Relaxed structures: Fd-3m Si(110) on R-3c PrAlO3(10-14)

2 cells of Si(110) on 1 of PrAlO3(10-14), with [001] along [1-210]; the film is strained by −1.8% and −2.1% in the plane and +1.2% along its normal. The learned potential PET-MAD placed the film on the substrate, for up to three pairs of terminations. DFT then relaxed up to 6 Å on each side of the interface, with the rest of the substrate held and the rest of the film rigid, and the same atoms of each slab alone.

The interface (14 Al, 4 H, 42 O, 14 Pr and 48 Si atoms), relaxed in r2SCAN+rVV10:
122
Lattice="5.3346 0 0 0 7.5216 0 0 0 56" pbc="T T F"
O 1.674 3.665 6.902
O 3.657 7.427 6.904
O 0.041 1.766 7.873
Pr 2.658 1.765 7.858
Pr 2.675 5.529 7.858
O 5.295 5.53 7.871
Al 0.211 3.655 7.997
Al 5.122 7.415 7.998
O 3.9 3.612 9.017
O 1.432 7.373 9.021
O 1.191 3.704 9.507
O 4.141 7.465 9.508
Pr 0.009 1.772 10.614
O 2.57 1.779 10.594
Al 2.672 3.659 10.598
O 2.765 5.539 10.594
Pr 5.324 5.533 10.614
Al 2.661 7.421 10.6
O 4.123 3.567 11.808
O 1.211 7.328 11.809
O 3.872 0.008 12.088
O 1.462 3.768 12.088
O 0.22 1.789 13.28
Pr 2.667 1.789 13.28
Al 0 3.67 13.28
Pr 2.667 5.55 13.28
O 5.114 5.55 13.28
Al 0 7.431 13.28
O 3.891 3.525 14.496
O 1.444 7.286 14.496
O 4.111 0.077 14.715
O 1.224 3.837 14.715
Pr 0 1.812 15.931
O 2.447 1.812 15.931
Al 2.667 3.692 15.931
Pr 0 5.573 15.931
O 2.888 5.573 15.931
Al 2.667 7.453 15.931
O 4.111 3.548 17.148
O 1.224 7.308 17.148
O 3.891 0.099 17.366
O 1.444 3.86 17.366
O 0.22 1.835 18.583
Pr 2.667 1.835 18.583
Al 0 3.715 18.583
Pr 2.667 5.596 18.583
O 5.114 5.596 18.583
Al 0 7.476 18.583
O 3.87 3.608 19.779
O 1.466 7.342 19.774
O 4.137 0.081 20.066
O 1.199 3.862 20.063
Pr 0.008 1.863 21.238
O 2.497 1.857 21.195
Al 2.672 3.716 21.249
Pr 5.327 5.629 21.216
Al 2.653 7.519 21.249
O 2.824 5.617 21.271
O 4.115 3.623 22.411
O 1.191 7.423 22.386
O 3.797 0.084 22.81
O 1.513 3.84 22.808
O 0.127 1.863 23.718
O 5.201 5.636 23.703
Al 5.277 3.74 23.807
Pr 2.705 5.657 23.837
Al 0.048 7.516 23.806
Pr 2.652 1.907 24.083
O 3.891 3.954 25.089
O 1.408 7.207 25.086
Si 4.464 0.995 26.482
Si 0.846 2.675 26.509
Si 4.762 4.489 26.526
Si 0.532 6.687 26.516
Si 3.338 4.657 28.411
Si 1.95 6.53 28.409
Si 3.314 0.889 28.494
Si 1.982 2.775 28.518
Si 4.646 0.876 30.408
Si 0.642 2.784 30.419
Si 4.623 4.669 30.387
Si 0.674 6.522 30.389
Si 3.329 0.891 32.345
Si 1.97 2.771 32.345
Si 3.329 4.652 32.345
Si 1.97 6.532 32.345
Si 4.638 0.89 34.288
Si 0.661 2.772 34.288
Si 4.638 4.651 34.288
Si 0.661 6.532 34.288
Si 3.329 0.891 36.232
Si 1.97 2.771 36.232
Si 3.329 4.652 36.232
Si 1.97 6.532 36.232
Si 4.638 0.89 38.176
Si 0.661 2.772 38.176
Si 4.638 4.651 38.176
Si 0.661 6.532 38.176
Si 3.329 0.891 40.12
Si 1.97 2.771 40.12
Si 3.329 4.652 40.12
Si 1.97 6.532 40.12
Si 4.638 0.89 42.064
Si 0.661 2.772 42.064
Si 4.638 4.651 42.064
Si 0.661 6.532 42.064
Si 3.326 0.895 44
Si 1.972 2.776 44
Si 3.326 4.656 44
Si 1.972 6.536 44
Si 4.635 0.897 45.937
Si 0.662 2.778 45.937
Si 4.635 4.657 45.937
Si 0.662 6.538 45.937
Si 3.322 0.901 47.871
Si 1.973 2.781 47.871
Si 3.322 4.662 47.871
Si 1.973 6.542 47.871
H 4.224 0.904 49.062
H 1.071 2.781 49.062
H 4.224 4.665 49.062
H 1.071 6.542 49.062

The slab of R-3c PrAlO3(10-14) alone (14 Al, 42 O and 14 Pr atoms), relaxed in r2SCAN+rVV10:
70
Lattice="5.3346 0 0 0 7.5216 0 0 0 32" pbc="T T F"
O 1.674 3.665 6.971
O 3.657 7.427 6.973
O 0.041 1.766 7.942
Pr 2.658 1.765 7.928
Pr 2.675 5.529 7.927
O 5.295 5.53 7.941
Al 0.211 3.655 8.066
Al 5.122 7.415 8.067
O 3.9 3.612 9.086
O 1.432 7.373 9.09
O 1.191 3.704 9.576
O 4.141 7.465 9.578
Pr 0.009 1.772 10.683
O 2.57 1.779 10.663
Al 2.672 3.659 10.667
O 2.765 5.539 10.664
Pr 5.324 5.533 10.683
Al 2.661 7.421 10.669
O 4.123 3.567 11.877
O 1.211 7.328 11.879
O 3.872 0.008 12.157
O 1.462 3.768 12.158
O 0.22 1.789 13.35
Pr 2.667 1.789 13.35
Al 0 3.67 13.35
Pr 2.667 5.55 13.35
O 5.114 5.55 13.35
Al 0 7.431 13.35
O 3.891 3.525 14.566
O 1.444 7.286 14.566
O 4.111 0.077 14.785
O 1.224 3.837 14.785
Pr 0 1.812 16.001
O 2.447 1.812 16.001
Al 2.667 3.692 16.001
Pr 0 5.573 16.001
O 2.888 5.573 16.001
Al 2.667 7.453 16.001
O 4.111 3.548 17.217
O 1.224 7.308 17.217
O 3.891 0.099 17.436
O 1.444 3.86 17.436
O 0.22 1.835 18.652
Pr 2.667 1.835 18.652
Al 0 3.715 18.652
Pr 2.667 5.596 18.652
O 5.114 5.596 18.652
Al 0 7.476 18.652
O 3.841 3.607 19.819
O 1.493 7.367 19.819
O 4.149 0.08 20.145
O 1.185 3.841 20.145
Pr 0.015 1.868 21.308
O 2.538 1.857 21.337
Al 2.665 3.736 21.318
O 2.796 5.618 21.338
Pr 5.32 5.629 21.308
Al 2.67 7.497 21.318
O 4.17 3.68 22.38
O 1.164 7.442 22.38
O 3.876 0.044 22.913
O 1.459 3.805 22.914
Al 5.118 3.746 23.909
Al 0.216 7.507 23.909
O 0.061 1.875 23.994
Pr 2.652 1.881 24.019
Pr 2.683 5.641 24.018
O 5.274 5.636 23.993
O 3.664 3.733 24.988
O 1.671 7.494 24.988

The strained slab of Fd-3m Si(110) alone (4 H and 48 Si atoms), relaxed in r2SCAN+rVV10:
52
Lattice="5.3346 0 0 0 7.5216 0 0 0 35.84" pbc="T T F"
Si 4.401 0.888 6.5
Si 4.401 4.649 6.5
Si 0.217 2.769 7.238
Si 0.217 6.53 7.238
Si 3.349 0.887 8.651
Si 1.98 2.767 8.732
Si 3.349 4.647 8.651
Si 1.98 6.528 8.732
Si 4.617 0.887 10.643
Si 4.617 4.648 10.643
Si 0.653 2.768 10.684
Si 0.653 6.528 10.684
Si 3.334 0.887 12.616
Si 1.976 2.767 12.616
Si 3.334 4.648 12.616
Si 1.976 6.527 12.616
Si 4.643 0.886 14.559
Si 0.666 2.767 14.56
Si 4.643 4.647 14.559
Si 0.666 6.528 14.56
Si 3.334 0.887 16.503
Si 1.976 2.767 16.503
Si 3.334 4.648 16.503
Si 1.976 6.527 16.503
Si 4.643 0.886 18.447
Si 0.666 2.767 18.447
Si 4.643 4.647 18.447
Si 0.666 6.528 18.447
Si 3.334 0.887 20.391
Si 1.976 2.767 20.391
Si 3.334 4.648 20.391
Si 1.976 6.527 20.391
Si 4.643 0.886 22.335
Si 0.666 2.767 22.335
Si 4.643 4.647 22.335
Si 0.666 6.528 22.335
Si 3.332 0.891 24.271
Si 1.977 2.771 24.271
Si 3.332 4.652 24.271
Si 1.977 6.532 24.271
Si 4.64 0.892 26.209
Si 0.667 2.773 26.208
Si 4.64 4.653 26.209
Si 0.667 6.534 26.208
Si 3.327 0.897 28.142
Si 1.978 2.777 28.142
Si 3.327 4.658 28.142
Si 1.978 6.538 28.142
H 4.23 0.899 29.333
H 1.076 2.777 29.333
H 4.23 4.66 29.333
H 1.076 6.538 29.333
